Relaxed structures from a DFT study of a vacancy of N next to interstitial H in BN (F-43m)

They can include metastable forms and reference structures, such as a clean host or a free molecule. Learned potentials proposed many of the starting structures, and made any amorphous part.

A periodic cell (B128HN127, charge +1, net moment 1 μB), relaxed in HSE06:
256
Lattice="-7.1926 7.1926 7.1926 7.1926 -7.1926 7.1926 7.1926 7.1926 -7.1926" pbc="T T T"
B 5.41 7.194 -5.386
B 7.275 5.478 -5.307
N 8.116 4.51 -4.467
N 6.307 6.319 -4.467
N 4.497 8.086 -4.497
B 3.584 3.585 -3.584
B 7.197 3.613 -3.592
B 5.41 5.4 -3.592
B 3.599 7.188 -3.598
B 3.595 10.785 -3.596
N 4.492 2.695 -2.696
N 8.086 2.7 -2.7
N 11.685 2.696 -2.696
N 2.698 4.492 -2.699
N 6.295 4.498 -2.696
N 4.497 6.289 -2.7
N 2.698 8.087 -2.699
N 4.493 9.888 -2.696
N 2.691 11.685 -2.692
B 3.59 1.793 -1.792
B 7.189 1.801 -1.797
B 10.783 1.802 -1.8
B 1.795 3.592 -1.795
B 5.394 3.597 -1.794
B 8.99 3.598 -1.795
B 3.598 5.392 -1.797
B 7.196 5.399 -1.791
B 1.801 7.185 -1.802
B 5.395 7.193 -1.795
B 3.599 8.986 -1.8
B 1.806 10.777 -1.807
N 0.893 0.893 -0.893
N 4.492 0.898 -0.897
N 8.088 0.9 -0.9
N 11.685 0.897 -0.898
N 2.695 2.695 -0.897
N 6.291 2.698 -0.899
N 9.887 2.696 -0.898
N 0.898 4.493 -0.898
N 4.495 4.494 -0.899
N 8.091 4.495 -0.896
N 2.697 6.291 -0.9
N 6.292 6.294 -0.896
N 4.493 8.09 -0.898
N 2.694 9.888 -0.898
B 0.004 0.001 0.02
B 3.596 0 0.005
B 7.189 0 0
B 10.776 0.009 -0.009
B 1.797 1.799 0.005
B 5.393 1.798 0.002
B 8.987 1.798 -0.001
B -0.001 3.595 0.003
B 3.595 3.596 0.002
B 7.191 3.596 0.002
B 10.788 3.595 0.003
B 1.797 5.392 0
B 5.393 5.394 0.002
B 8.99 5.393 0.004
B 3.595 7.19 -0.001
B 7.19 7.193 0.004
B 1.806 8.979 -0.009
B 5.392 8.991 0.003
N 0.923 -0.874 0.916
N 4.494 -0.899 0.902
N -0.898 0.897 0.904
N 2.705 0.908 0.904
N 6.292 0.898 0.9
N 9.891 0.894 0.899
N 0.898 2.697 0.902
N 4.496 2.699 0.9
N 8.091 2.695 0.9
N 11.687 2.694 0.901
N -0.901 4.494 0.902
N 2.695 4.495 0.9
N 6.292 4.495 0.9
N 9.888 4.493 0.902
N 0.896 6.293 0.899
N 4.492 6.294 0.9
N 8.088 6.291 0.903
N 2.691 8.094 0.899
N 6.29 8.091 0.902
N 0.875 9.906 0.899
N 4.491 9.89 0.901
H -0.623 11.966 1.18
B 3.599 -1.794 1.805
B 7.189 -1.8 1.799
B 1.817 0.02 1.81
B 5.394 0 1.8
B 8.99 -0.005 1.797
B 0.003 1.802 1.805
B 3.6 1.803 1.801
B 7.192 1.796 1.797
B 10.791 1.796 1.799
B -1.8 3.595 1.801
B 1.797 3.597 1.8
B 5.394 3.597 1.797
B 8.99 3.593 1.799
B -0.003 5.392 1.799
B 3.593 5.395 1.797
B 7.189 5.392 1.799
B 1.792 7.193 1.797
B 5.39 7.193 1.799
B -0.01 8.986 1.792
B 3.593 8.994 1.799
B 1.798 10.805 1.807
N 4.494 -2.697 2.701
N 2.706 -0.892 2.707
N 6.293 -0.902 2.698
N 9.894 -0.906 2.693
N 0.905 0.909 2.707
N 4.498 0.901 2.7
N 8.093 0.894 2.696
N -0.9 2.697 2.701
N 2.698 2.7 2.7
N 6.293 2.696 2.698
N 9.89 2.693 2.697
N -2.701 4.493 2.701
N 0.895 4.496 2.698
N 4.493 4.496 2.698
N 8.089 4.492 2.699
N -0.903 6.293 2.699
N 2.691 6.296 2.696
N 6.289 6.292 2.699
N 0.891 8.097 2.693
N 4.49 8.093 2.697
N -0.903 9.906 2.678
N 2.69 9.893 2.695
B 3.596 -3.594 3.6
B 7.189 -3.599 3.599
B 1.817 -1.79 3.62
B 5.394 -1.8 3.599
B 8.99 -1.803 3.595
B 0.007 0.02 3.62
B 3.601 0.004 3.603
B 7.194 -0.007 3.592
B -1.797 1.799 3.6
B 1.801 1.804 3.603
B 5.395 1.796 3.593
B 8.994 1.791 3.592
B -0.003 3.597 3.599
B 3.593 3.598 3.593
B 7.191 3.593 3.591
B -1.802 5.392 3.599
B 1.79 5.397 3.592
B 5.39 5.394 3.591
B 8.985 5.39 3.599
B -3.604 7.185 3.604
B -0.006 7.193 3.595
B 3.588 7.197 3.592
B 7.187 7.188 3.599
B -1.811 8.979 3.608
B 1.792 8.995 3.594
B 5.389 8.991 3.597
N 8.088 -4.5 4.499
N 2.705 -2.696 4.507
N 6.292 -2.7 4.498
N 0.905 -0.892 4.508
N 4.498 -0.899 4.5
N 8.093 -0.904 4.494
N -0.899 0.908 4.507
N 2.699 0.902 4.502
N 6.294 0.892 4.492
N 0.898 2.7 4.5
N 4.494 2.697 4.496
N 8.091 2.692 4.494
N -0.903 4.495 4.498
N 2.689 4.497 4.492
N 6.289 4.492 4.496
N -2.703 6.291 4.499
N 0.893 6.296 4.494
N 4.489 6.294 4.494
N 8.083 6.286 4.504
N -4.501 8.087 4.501
N -0.904 8.094 4.494
N 2.691 8.094 4.494
N 6.289 8.087 4.501
B 7.189 -5.397 5.4
B 5.393 -3.597 5.398
B 3.6 -1.799 5.403
B 7.192 -1.802 5.395
B 1.801 0.004 5.404
B 5.395 -0.006 5.396
B -0.002 1.803 5.403
B 3.594 1.797 5.397
B 7.199 1.774 5.374
B -1.8 3.596 5.398
B 1.791 3.598 5.396
B 5.389 3.592 5.38
B -3.6 5.392 5.4
B -0.005 5.395 5.395
B 3.571 5.401 5.374
B 7.182 5.385 5.393
B -5.401 7.188 5.402
B -1.803 7.19 5.398
B 1.789 7.197 5.391
B 5.382 7.202 5.386
N 6.291 -4.498 6.297
N 4.496 -2.699 6.299
N 2.698 -0.899 6.3
N 6.293 -0.902 6.295
N 0.898 0.901 6.3
N 4.494 0.897 6.296
N 8.091 0.895 6.291
N -0.902 2.699 6.299
N 2.694 2.697 6.296
N 6.285 2.686 6.285
N -2.701 4.494 6.297
N 0.895 4.496 6.295
N 4.483 4.488 6.285
N 8.068 4.493 6.312
N -4.502 6.289 6.3
N -0.903 6.294 6.294
N 2.692 6.294 6.291
N 6.29 6.271 6.312
B 7.264 3.478 7.077
B 5.275 5.467 7.077
B 5.394 -5.393 7.197
B 5.394 -1.802 7.196
B 3.593 -0.006 7.197
B 7.191 -0.008 7.192
B 1.791 1.796 7.197
B 5.39 1.78 7.192
B -3.596 3.597 7.197
B -0.005 3.597 7.196
B 3.577 3.593 7.192
B -5.394 5.4 7.212
B -1.801 5.394 7.195
B 1.789 5.394 7.192
N 4.493 -0.902 8.096
N 2.689 0.892 8.096
N 6.289 0.896 8.091
N 0.895 2.696 8.096
N 4.483 2.686 8.087
N -4.499 4.498 8.097
N -0.902 4.495 8.094
N 2.693 4.492 8.091
N 0.897 6.292 8.092
N 4.51 6.271 8.092
B 3.593 -1.802 8.995
B 1.79 -0.007 8.996
B 5.39 -0.008 8.993
B -0.005 1.796 8.995
B 3.571 1.774 9.001
B -1.801 3.596 8.994
B 1.789 3.593 8.993
B 3.59 5.385 8.985
B 5.274 3.478 9.067
N 2.691 -0.904 9.895
N 0.893 0.894 9.895
N 4.489 0.895 9.893
N -0.903 2.695 9.893
N 2.692 2.692 9.893
N 0.897 4.492 9.891
N 4.51 4.493 9.87
B 1.789 1.791 10.796

A periodic cell (B128HN127), relaxed in HSE06:
256
Lattice="-7.1926 7.1926 7.1926 7.1926 -7.1926 7.1926 7.1926 7.1926 -7.1926" pbc="T T T"
B 5.42 7.183 -5.383
B 7.322 5.525 -5.264
N 4.499 8.087 -4.496
N 8.15 4.525 -4.437
N 6.323 6.352 -4.437
B 7.203 3.622 -3.606
B 5.42 5.406 -3.606
B 3.6 7.19 -3.599
B 3.591 10.788 -3.591
N 8.09 2.701 -2.701
N 11.69 2.693 -2.693
N 2.707 4.496 -2.708
N 6.3 4.502 -2.701
N 4.499 6.293 -2.701
N 2.697 8.091 -2.697
N 4.49 9.892 -2.693
N 2.686 11.688 -2.687
B 7.194 1.803 -1.803
B 1.803 3.596 -1.803
B 5.4 3.602 -1.804
B 8.995 3.597 -1.795
B 3.601 5.396 -1.803
B 7.198 5.401 -1.795
B 1.799 7.192 -1.799
B 5.394 7.198 -1.795
B 3.591 8.993 -1.796
N 0.898 0.895 -0.895
N 4.497 0.903 -0.903
N 2.7 2.7 -0.903
N 6.296 2.7 -0.903
N 9.893 2.693 -0.896
N 0.902 4.495 -0.902
N 4.498 4.498 -0.903
N 8.094 4.495 -0.897
N 2.697 6.295 -0.901
N 6.292 6.296 -0.897
N 4.49 8.095 -0.896
N 2.686 9.896 -0.893
B 0.011 -0.01 0.026
B 3.598 0.005 0.001
B 7.193 0.001 -0.002
B 1.802 1.801 0.001
B 5.397 1.802 -0.003
B 8.995 1.793 0
B 0.002 3.595 0
B 3.599 3.6 -0.003
B 7.195 3.596 -0.001
B 1.799 5.396 -0.002
B 5.394 5.397 -0.001
B 8.991 5.392 0.003
B 3.591 7.198 0
B 7.19 7.193 0.003
B 1.783 9.003 -0.001
N 4.497 -0.896 0.899
N 0.957 -0.84 0.929
N -0.893 0.895 0.906
N 2.718 0.92 0.901
N 6.295 0.9 0.897
N 9.899 0.888 0.899
N 0.901 2.699 0.899
N 4.502 2.704 0.896
N 8.095 2.694 0.899
N 11.69 2.693 0.902
N -0.898 4.494 0.901
N 2.698 4.498 0.897
N 6.294 4.497 0.898
N 9.89 4.493 0.902
N 0.898 6.295 0.898
N 4.492 6.297 0.899
N 8.088 6.291 0.901
N 2.686 8.102 0.899
N 6.29 8.093 0.902
N 0.854 9.922 0.901
N 4.491 9.893 0.902
H -0.509 12.079 1.289
B 3.599 -1.792 1.805
B 1.832 0.035 1.809
B 5.397 0.001 1.796
B 8.995 -0.005 1.797
B 0.006 1.801 1.805
B 3.607 1.809 1.796
B 7.195 1.797 1.796
B 10.793 1.793 1.8
B -1.799 3.595 1.801
B 1.798 3.599 1.796
B 5.397 3.599 1.796
B 8.991 3.594 1.799
B -0.002 5.395 1.797
B 3.594 5.397 1.796
B 7.191 5.393 1.799
B 1.793 7.198 1.797
B 5.392 7.194 1.799
B -0.009 9 1.79
B 3.59 8.996 1.8
B 1.787 10.815 1.81
N 4.497 -2.698 2.7
N 2.717 -0.886 2.711
N 6.295 -0.902 2.695
N 9.896 -0.904 2.692
N 0.912 0.92 2.711
N 4.501 0.902 2.695
N 8.094 0.896 2.695
N -0.9 2.699 2.7
N 2.7 2.704 2.695
N 6.295 2.697 2.695
N 9.89 2.695 2.699
N -2.701 4.495 2.701
N 0.896 4.497 2.695
N 4.494 4.498 2.695
N 8.09 4.494 2.699
N -0.901 6.295 2.697
N 2.694 6.297 2.695
N 6.291 6.293 2.699
N 0.893 8.098 2.692
N 4.492 8.092 2.699
N -0.898 9.922 2.653
N 2.692 9.894 2.697
B 3.598 -3.596 3.601
B 7.193 -3.599 3.598
B 1.832 -1.788 3.631
B 5.397 -1.8 3.597
B 8.995 -1.8 3.592
B 0.01 0.035 3.631
B 3.606 0.004 3.601
B 7.194 -0.006 3.591
B -1.798 1.801 3.601
B 1.802 1.808 3.601
B 5.395 1.794 3.589
B 8.991 1.797 3.596
B -0.003 3.599 3.597
B 3.592 3.598 3.589
B 7.19 3.595 3.595
B -1.801 5.396 3.598
B 1.792 5.397 3.591
B 5.392 5.393 3.595
B 8.985 5.393 3.601
B -3.598 7.192 3.598
B -0.002 7.198 3.592
B 3.594 7.194 3.596
B 7.19 7.188 3.601
B -1.8 9.003 3.582
B 1.795 8.995 3.594
B 5.393 8.986 3.602
N 2.718 -2.696 4.517
N 6.295 -2.7 4.497
N 0.912 -0.886 4.516
N 4.501 -0.902 4.499
N 8.094 -0.901 4.493
N -0.898 0.92 4.517
N 2.699 0.901 4.498
N 6.293 0.888 4.485
N 0.896 2.704 4.499
N 4.487 2.69 4.483
N 8.087 2.696 4.497
N -0.902 4.498 4.497
N 2.686 4.496 4.485
N 6.287 4.489 4.494
N -2.7 6.295 4.496
N 0.896 6.297 4.493
N 4.493 6.289 4.497
N 8.086 6.288 4.502
N -4.496 8.091 4.496
N -0.9 8.102 4.485
N 2.696 8.092 4.495
N 6.293 8.081 4.506
N -2.692 9.896 4.485
B 7.194 -5.4 5.4
B 5.397 -3.6 5.398
B 3.607 -1.801 5.406
B 7.195 -1.8 5.393
B 1.802 0.004 5.405
B 5.395 -0.008 5.391
B -0.003 1.809 5.406
B 3.591 1.793 5.39
B 7.187 1.781 5.378
B -1.802 3.6 5.398
B 1.79 3.598 5.391
B 5.378 3.58 5.373
B 8.976 3.595 5.407
B -3.602 5.396 5.4
B -0.003 5.397 5.393
B 3.579 5.389 5.378
B 7.183 5.386 5.404
B -5.398 7.19 5.399
B -1.799 7.198 5.39
B 1.797 7.194 5.393
B 5.393 7.178 5.407
B -3.595 8.993 5.39
B 3.598 8.986 5.397
N 6.296 -4.499 6.297
N 4.502 -2.7 6.301
N 2.7 -0.902 6.3
N 6.295 -0.902 6.293
N 0.896 0.902 6.3
N 4.487 0.886 6.286
N 8.087 0.9 6.292
N -0.903 2.704 6.301
N 2.684 2.69 6.287
N 6.27 2.664 6.261
N -2.702 4.498 6.297
N 0.896 4.498 6.293
N 4.462 4.472 6.261
N 8.047 4.497 6.326
N 6.295 6.249 6.326
N -4.5 6.293 6.298
N -0.9 6.297 6.291
N 2.698 6.289 6.292
N 0.9 8.092 6.291
N 4.501 8.081 6.3
B 7.12 3.54 7.137
B 5.338 5.322 7.137
B 5.4 -5.4 7.199
B 3.599 -3.6 7.196
B 5.397 -1.801 7.196
B 3.592 -0.008 7.194
B 7.19 -0.002 7.191
B -1.802 1.802 7.196
B 1.79 1.794 7.194
B 5.377 1.776 7.176
B -3.603 3.602 7.199
B -0.003 3.599 7.196
B 3.574 3.58 7.177
B -5.405 5.406 7.219
B -1.8 5.397 7.193
B 1.796 5.393 7.191
B 3.608 7.178 7.192
N 4.494 -0.902 8.094
N 2.686 0.888 8.092
N 6.287 0.897 8.086
N 0.896 2.697 8.094
N 4.462 2.664 8.069
N -4.5 4.502 8.099
N -0.901 4.497 8.093
N 2.695 4.489 8.086
N 4.527 6.249 8.094
N 0.9 6.293 8.09
B 5.338 3.54 8.919
B 3.594 -1.8 8.994
B 1.792 -0.006 8.993
B 5.392 -0.001 8.989
B -0.003 1.797 8.994
B 3.578 1.781 8.986
B -1.8 3.596 8.994
B 1.796 3.595 8.989
B 0 5.393 8.99
B 3.605 5.386 8.982
N 4.527 4.497 9.846
N 2.694 -0.901 9.893
N 0.896 0.896 9.893
N 4.493 0.9 9.886
N -0.9 2.694 9.894
N 2.698 2.696 9.886
N 0.9 4.494 9.889
B 1.797 1.797 10.79
B 3.608 3.595 10.775
N 0.9 2.695 11.689

A periodic cell (B128HN127), relaxed in HSE06:
256
Lattice="-7.1926 7.1926 7.1926 7.1926 -7.1926 7.1926 7.1926 7.1926 -7.1926" pbc="T T T"
N 6.293 8.074 -6.294
B 5.405 7.163 -5.398
B 7.214 5.416 -5.22
N 4.502 8.077 -4.495
N 4.481 4.495 -4.435
N 8.104 4.495 -4.435
N 6.293 6.306 -4.435
B 3.578 3.593 -3.558
B 10.784 3.596 -3.593
B 3.597 7.19 -3.592
B 5.394 8.987 -3.593
B 7.199 3.589 -3.545
B 5.386 5.401 -3.545
N 4.489 2.691 -2.672
N 8.096 2.691 -2.672
N 2.687 4.495 -2.678
N 6.293 4.495 -2.665
N 4.489 6.299 -2.672
N 4.493 9.889 -2.697
B 3.589 1.791 -1.784
B 7.196 1.789 -1.78
B 1.788 3.594 -1.787
B 5.39 3.592 -1.775
B 8.998 3.592 -1.78
B 3.587 5.398 -1.78
B 7.195 5.398 -1.775
B 5.389 7.201 -1.78
B 3.587 8.995 -1.795
N 4.488 0.89 -0.89
N 2.687 2.69 -0.89
N 6.293 2.691 -0.886
N 9.898 2.689 -0.891
N 4.488 4.495 -0.886
N 8.097 4.495 -0.886
N 2.687 6.301 -0.891
N 6.292 6.299 -0.886
N 4.487 8.101 -0.891
N 2.682 9.901 -0.902
B 1.786 1.787 0.003
B 5.39 1.789 0.007
B 9.006 1.782 0.004
B 12.589 1.785 0
B 3.587 3.592 0.007
B 7.196 3.591 0.008
B 1.789 5.399 0.004
B 5.389 5.399 0.008
B 3.579 7.208 0.004
B 1.753 9.034 -0.002
B 3.583 10.792 0
B 1.77 12.569 -0.007
N 2.677 0.88 0.902
N 6.293 0.89 0.9
N 9.914 0.873 0.899
N 0.89 2.69 0.9
N 4.486 2.689 0.9
N 8.1 2.687 0.899
N 11.694 2.689 0.9
N -0.9 4.495 0.9
N 2.687 4.495 0.9
N 6.292 4.495 0.899
N 0.891 6.301 0.9
N 4.485 6.303 0.899
N 2.671 8.116 0.899
N 4.487 9.896 0.9
N 0.819 9.968 0.896
N 2.679 11.688 0.899
N 0.842 13.429 0.916
H -0.9 11.688 1.653
B 1.781 -0.017 1.811
B 5.391 -0.009 1.796
B 9.003 -0.011 1.797
B -0.006 1.788 1.799
B 3.585 1.787 1.797
B 7.196 1.79 1.794
B 10.798 1.784 1.797
B -1.796 3.593 1.798
B 1.789 3.593 1.796
B 5.39 3.592 1.794
B 8.998 3.591 1.794
B -0.004 5.397 1.798
B 3.587 5.398 1.794
B 7.195 5.398 1.794
B -1.795 7.201 1.799
B 1.787 7.206 1.797
B 5.389 7.2 1.794
B -0.013 9.02 1.795
B 3.582 9.001 1.797
B 1.768 10.8 1.795
B -1.822 10.766 1.973
N 4.489 -2.698 2.699
N 8.096 -2.698 2.699
N 2.69 -0.905 2.706
N 6.293 -0.905 2.694
N 9.903 -0.907 2.698
N 0.892 0.892 2.706
N 4.489 0.889 2.69
N 8.097 0.891 2.691
N -0.9 2.691 2.699
N 2.687 2.692 2.69
N 6.293 2.69 2.685
N 9.896 2.69 2.691
N -2.693 4.495 2.694
N 0.892 4.495 2.694
N 4.488 4.495 2.685
N 8.097 4.495 2.685
N -0.9 6.299 2.699
N 2.689 6.3 2.691
N 6.292 6.299 2.685
N -2.693 8.098 2.706
N 0.891 8.105 2.698
N 4.488 8.099 2.691
N 2.682 9.897 2.698
N -0.9 9.876 2.758
B 7.192 -3.596 3.597
B 1.814 -1.795 3.634
B 5.393 -1.799 3.597
B 8.993 -1.799 3.599
B 0.002 0.016 3.634
B 3.595 -0.002 3.599
B 7.193 -0.005 3.59
B 1.796 1.797 3.599
B 5.39 1.789 3.579
B 8.992 1.795 3.589
B -0.002 3.595 3.597
B 3.587 3.593 3.579
B 7.193 3.594 3.578
B -1.799 5.395 3.597
B 1.793 5.395 3.59
B 5.392 5.396 3.578
B -3.596 7.193 3.599
B -0.001 7.196 3.599
B 3.593 7.195 3.589
B -1.802 8.973 3.634
B 1.795 8.992 3.601
N 8.09 -4.497 4.499
N 2.705 -2.698 4.515
N 6.292 -2.698 4.496
N 0.904 -0.894 4.521
N 4.495 -0.898 4.499
N 8.091 -0.898 4.496
N -0.9 0.908 4.515
N 2.696 0.899 4.498
N 6.291 0.893 4.48
N 9.888 0.9 4.496
N 0.899 2.697 4.499
N 4.483 2.686 4.461
N 8.092 2.695 4.477
N -0.9 4.495 4.496
N 2.69 4.494 4.48
N 6.292 4.495 4.461
N -2.7 6.292 4.499
N 0.9 6.294 4.496
N 4.493 6.294 4.477
N -4.497 8.091 4.498
N -0.9 8.082 4.515
N 2.697 8.09 4.496
N 4.494 9.888 4.496
B 5.376 3.578 5.341
B 7.209 5.412 5.341
B 5.394 -3.599 5.396
B 3.604 -1.797 5.406
B 7.191 -1.796 5.396
B 1.804 0.006 5.409
B 5.397 0.006 5.393
B 8.985 0.008 5.397
B 0.001 1.806 5.406
B 3.599 1.801 5.389
B 7.186 1.799 5.373
B -1.802 3.597 5.396
B 1.803 3.599 5.393
B 8.988 3.601 5.373
B -3.603 5.391 5.393
B 0.001 5.393 5.396
B 3.597 5.389 5.373
B -1.801 7.183 5.406
B 1.805 7.187 5.397
B 5.399 7.191 5.373
B 3.6 8.982 5.397
N 6.275 2.693 6.232
N 4.491 4.477 6.232
N 8.094 4.512 6.232
N 6.31 6.296 6.232
N 6.292 -4.502 6.294
N 4.501 -2.698 6.299
N 8.084 -2.697 6.299
N 2.705 -0.893 6.303
N 6.293 -0.894 6.294
N 0.905 0.907 6.303
N 4.5 0.912 6.296
N 8.079 0.913 6.291
N -0.9 2.703 6.299
N 2.71 2.702 6.296
N -2.704 4.495 6.294
N 0.904 4.495 6.294
N -4.51 6.288 6.296
N -0.9 6.287 6.299
N 2.71 6.282 6.291
N 0.906 8.082 6.301
N 4.506 8.077 6.291
B 7.038 3.749 7.034
B 5.547 5.241 7.034
B 3.604 -3.601 7.197
B 7.187 -3.6 7.194
B 1.806 -1.795 7.2
B 5.398 -1.796 7.194
B 0.002 0.008 7.2
B 3.607 0.011 7.196
B 7.188 0.012 7.192
B -1.804 1.806 7.197
B 1.808 1.809 7.196
B 5.411 1.824 7.186
B 0.002 3.6 7.194
B 3.622 3.614 7.186
B -1.802 5.389 7.194
B 1.809 5.391 7.192
B 3.639 7.148 7.191
B -3.609 7.181 7.196
B 0.003 7.184 7.197
B 7.174 7.165 7.186
N 2.705 -2.698 8.092
N 0.906 -0.892 8.092
N 4.502 -0.893 8.093
N -0.901 0.907 8.092
N 2.715 0.917 8.095
N 6.292 0.916 8.092
N 0.905 2.704 8.093
N 4.551 2.753 8.109
N -0.9 4.495 8.093
N 2.713 4.494 8.092
N 4.573 6.214 8.088
N -2.705 6.286 8.093
N 0.906 6.286 8.093
B 3.604 -1.796 8.988
B 1.807 0.01 8.989
B 0.002 1.806 8.988
B 3.612 1.814 9.004
B -1.803 3.599 8.991
B 1.806 3.601 8.991
B -3.607 5.389 8.991
B 0.002 5.391 8.991
B 3.625 5.382 8.988
N 2.706 -0.894 9.882
N 0.903 0.908 9.882
N -0.9 2.702 9.887
N 2.703 2.702 9.899
B 3.599 -3.598 10.783
B 1.806 -1.795 10.772
B 0.002 0.008 10.772
B -1.8 1.802 10.783
B 1.798 1.799 10.791
N 2.702 -2.697 11.672
N 0.909 -0.889 11.654
N -0.899 0.904 11.672
B 1.794 -0.004 12.582
B -0.004 1.792 12.586
N 0.893 0.885 13.489
